Relaxed structures from a DFT study of interstitial O in amorphous InGaZnO4

They can include metastable forms and reference structures, such as a clean host or a free molecule. Learned potentials proposed many of the starting structures, and made any amorphous part.

A periodic cell (Ga24In24O97Zn24, charge -2), relaxed in HSE06:
169
Lattice="12.9211 0 0 0 12.9211 0 0 0 12.9211" pbc="T T T"
Zn 11.916 5.259 0.035
O 3.558 12.332 0.114
Ga 8.84 6.872 0.185
O 8.583 8.714 0.19
O 9.053 11.505 0.167
O 8.348 3.597 0.274
Ga 10.007 0.082 0.536
In 3.721 4.726 0.465
O 2.841 6.758 0.503
O 5.829 7.654 0.455
Ga 4.117 8.182 0.804
O 1.247 11.181 0.897
O 11.425 9.702 0.988
O 5.8 4.786 1.078
O 6.46 1.432 1.156
O 3.463 2.44 1.349
In 12.088 7.82 1.449
O 9.641 1.586 1.514
O 0.538 2.586 1.453
In 7.718 10.156 1.492
Ga 12.493 11.036 1.527
Ga 7.954 2.39 1.621
O 12.883 5.879 1.561
O 11.464 12.587 1.585
O 8.119 6.402 1.842
O 3.777 9.69 1.756
Ga 6.222 6.432 1.912
In 11.479 2.673 2.028
In 2.929 11.514 2.056
Ga 2.016 3.182 2.32
Zn 1.681 6.521 2.308
Zn 4.899 1.464 2.367
O 2.845 4.85 2.387
O 4.562 7.28 2.617
O 0.894 8.437 2.59
O 10.819 4.388 2.902
O 6.243 10.056 2.955
Zn 9.432 5.684 3.059
O 10.758 7.331 3.143
O 3.768 0.062 3.162
O 8.971 10.134 3.182
O 8.098 2.897 3.342
O 12.53 10.927 3.387
Zn 12.261 5.424 3.653
In 4.271 9.147 3.721
O 4.949 2.756 3.779
O 6.214 5.771 3.813
In 11.157 12.505 3.783
O 11.555 1.681 3.906
Ga 9.87 8.7 3.944
O 9.096 0.172 4.042
Zn 4.044 5.954 3.987
Ga 0.844 9.672 3.953
O 2.51 10.569 4.014
O 1.881 2.727 4.087
O 1.043 6.086 4.196
Zn 9.593 2.103 4.328
In 6.614 3.8 4.356
Ga 7.256 9.711 4.412
O 8.148 8.107 4.532
Ga 3.525 2.974 4.914
O 8.704 5.299 4.903
In 2.954 12.687 5.035
Ga 7.388 6.58 5.073
O 3.386 7.638 5.129
O 0.952 0.199 5.158
In 0.2 2.345 5.31
Ga 7.883 12.693 5.305
Ga 1.601 7.243 5.448
O 5.529 9.427 5.386
O 6.124 0.103 5.545
O 12.076 4.25 5.453
O 3.839 4.698 5.451
O 10.601 9.405 5.463
O 0.576 8.784 5.605
O 7.788 10.846 5.784
O 11.252 12.236 5.826
O 3.597 1.558 6.101
O 9.559 2.685 6.153
O 6.403 3.391 6.327
In 10.152 4.665 6.361
O 6.4 6.699 6.562
In 9.791 11.004 6.584
O 3.56 11.57 6.645
Ga 12.855 12.601 6.621
Zn 4.866 7.946 6.693
In 5.605 11.144 6.714
O 10.71 6.723 6.899
In 11.798 8.511 6.943
In 5.709 1.574 7.027
O 1.627 3.535 7.007
Zn 0.109 4.875 7.029
O 8.716 12.876 6.985
O 1.294 6.435 7.137
O 12.845 1.432 7.2
In 3.048 5.088 7.298
Zn 6.676 4.99 7.391
Ga 9.111 1.664 7.563
O 0.431 11.186 7.638
Zn 2.256 10.751 7.713
Zn 2.432 1.955 7.82
O 8.662 5.069 7.96
O 3.878 6.85 8.024
O 5.396 9.571 8.101
O 10.736 10.089 8.134
O 11.584 4.3 8.231
Ga 9.37 6.775 8.219
O 8.517 8.339 8.224
O 5.802 12.596 8.262
O 7.542 1.993 8.528
O 4.411 2.028 8.581
Zn 12.125 2.41 8.671
Zn 1.734 7.648 8.73
O 10.34 1.649 8.894
O 12.761 8.374 8.928
O 2.655 9.326 8.881
Zn 6.85 8.661 9.015
O 2.205 0.497 9.127
O 6.032 4.855 9.176
Zn 7.4 0.125 9.294
O 3.153 4.399 9.295
Zn 9.379 9.667 9.537
In 12.385 10.489 9.452
In 4.256 0.152 9.629
Zn 7.881 3.784 9.558
Ga 4.288 9.529 9.643
O 10.313 6.584 9.794
Ga 10.987 4.862 9.877
In 4.502 6.267 9.936
O 8.978 12.046 9.886
O 11.99 12.607 9.887
Ga 10.31 0.333 10.144
In 4.857 3.348 10.126
O 0.264 2.778 10.245
Ga 0.82 0.145 10.3
O 5.345 8.139 10.337
O 2.217 6.615 10.436
O 9.63 3.834 10.55
In 1.44 4.516 10.479
O 7.715 9.626 10.51
O 1.075 11.203 10.563
O 4.118 11.159 10.553
In 11.778 7.608 10.849
O 10.919 9.562 10.823
O 12.441 5.428 10.96
O 6.498 12.829 11.115
O 6.738 3.159 11.204
O 4.368 1.583 11.271
Zn 7.818 11.347 11.465
O 4.789 4.988 11.586
O 10.033 1.089 11.843
O 7.727 6.141 11.86
Zn 6.757 8.577 11.928
O 1.018 0.783 12.008
Ga 1.962 7.559 11.995
In 2.342 10.821 12.047
Zn 6.27 1.511 12.149
Ga 9.725 2.954 12.14
O 3.19 8.953 12.074
O 2.155 3.681 12.247
Zn 5.202 11.703 12.218
Zn 0.194 2.562 12.278
O 0.263 8.034 12.298
Ga 6.782 4.672 12.375
In 2.828 1.468 12.612
Zn 10.101 9.815 12.554
O 10.681 6.824 12.844
O 6.462 10.48 12.808
O 11.375 3.377 12.881
